Relaxed structures: BaMoF6

In BaMoF6, every Ba atom was replaced by Sr or Pb. Each began in the structure of BaMoF6, and the atoms and the lattice relaxed within its symmetry.

SrMoF6 (R-3), spin-polarized, relaxed in HSE06:
{"group": "R-3", "cell": {"a": 6.132, "c": 15.353}, "sites": [["F", "18f", 0.0378, 0.5108, 0.2421], ["Mo", "3b", 0, 0, 0.5], ["Sr", "3a", 0, 0, 0]]}

PbMoF6 (R-3), spin-polarized, relaxed in HSE06:
{"group": "R-3", "cell": {"a": 6.099, "c": 15.526}, "sites": [["F", "18f", 0.0424, 0.4671, 0.2414], ["Mo", "3b", 0, 0, 0.5], ["Pb", "3a", 0, 0, 0]]}

PbMoF6 (R-3m), held on the lattice of BaMoF6, spin-polarized, relaxed in PBEsol:
{"group": "R-3m", "cell": {"a": 6.378, "c": 15.649}, "sites": [["F", "18h", 0.0418, 0.5209, 0.2395], ["Mo", "3b", 0, 0, 0.5], ["Pb", "3a", 0, 0, 0]]}
